Relaxed structures: In0.1875Ga0.8125As/Al0.5Ga0.5As0.75Sb0.25 on GaAs(001)

Each layer is strained to the substrate's lattice, and an alloy is one quasirandom cell.

A superlattice of the two layers (Al12As43Ga32In4Sb5), relaxed in r2SCAN:
96
Lattice="7.9917 0 0 0 7.9917 0 0 0 35.1146" pbc="T T T"
In 7.98 0.003 0.678
Ga 0.015 3.997 0.714
Ga 3.977 4.007 0.695
Ga 3.998 7.98 0.661
As 5.97 4.003 2.12
As 2.018 4.001 2.15
As 2.104 7.988 2.186
As 5.879 7.988 2.195
Ga 2.054 2.005 3.583
Ga 5.935 2.015 3.575
Ga 2.051 5.988 3.59
Ga 5.938 5.98 3.584
As 7.989 1.996 4.886
As 7.989 5.997 4.895
As 3.997 2.008 5.099
As 3.996 5.985 5.102
Ga 3.997 0.001 6.545
In 7.989 0.003 6.53
In -0.001 3.994 6.528
Ga 3.995 3.996 6.537
As 2.088 0.001 8.076
As 5.902 0.001 8.075
As 2.102 3.996 8.055
As 5.889 3.996 8.055
Ga 2.054 2.011 9.483
Ga 5.939 2.009 9.479
Ga 2.053 5.982 9.482
Ga 5.939 5.984 9.479
As 7.99 2.08 10.814
As 7.99 5.913 10.815
As 3.999 1.992 10.981
As 3.999 6.001 10.979
Ga 7.984 3.995 12.326
In 0.004 0.001 12.363
Ga 3.994 0 12.418
Ga 4.005 3.997 12.387
As 1.985 3.995 13.766
As 6.008 3.996 13.805
As 2.078 0 13.916
As 5.917 0.001 13.909
Ga 5.983 2.024 15.278
Ga 2.008 2.051 15.254
Ga 2.008 5.94 15.251
Ga 5.985 5.97 15.276
As 0.012 2.028 16.683
As 3.985 2.043 16.707
As 3.986 5.946 16.702
As 0.012 5.966 16.677
Al 0.093 7.989 18.047
Al 3.907 7.987 18.056
Ga 4.007 3.998 18.193
Al 7.984 4.001 18.153
As 1.996 0 19.562
As 1.986 3.997 19.574
As 6.009 3.997 19.635
Sb 6 7.984 19.602
Al 1.986 2.002 20.988
Ga 2 5.988 21
Ga 6.003 2.071 21.139
Ga 5.997 5.912 21.153
As 0.056 2.012 22.504
As 3.942 2.011 22.456
As 0.059 5.98 22.506
As 3.945 5.981 22.502
Al 0.109 0 23.919
Ga 3.922 0.025 23.895
Ga 0.106 3.998 23.946
Ga 3.903 3.972 23.908
As 2.021 0.023 25.441
As 2.024 3.971 25.44
Sb 5.989 0.026 25.457
Sb 5.98 3.968 25.461
Al 2.083 5.98 26.822
Al 2.009 2.012 26.921
Ga 5.881 5.996 27.045
Al 5.997 1.992 27.158
As 0.075 2.024 28.47
As 3.932 2.004 28.465
Sb 0.048 5.98 28.459
As 3.909 5.982 28.458
Ga 3.96 3.993 29.924
Al 3.872 7.989 29.875
Al 0.137 0.103 29.962
Al 0.019 3.906 30.037
Sb 5.979 0.014 31.419
As 2.028 3.972 31.432
As 5.951 3.97 31.387
As 2.028 0.018 31.481
Al 2.031 2.021 32.902
Ga 5.978 5.884 32.907
Ga 2.011 5.964 32.866
Ga 5.941 2.097 32.952
As 0.004 2.114 34.281
As 0.008 5.882 34.281
As 3.986 5.972 34.343
As 3.973 2.018 34.393
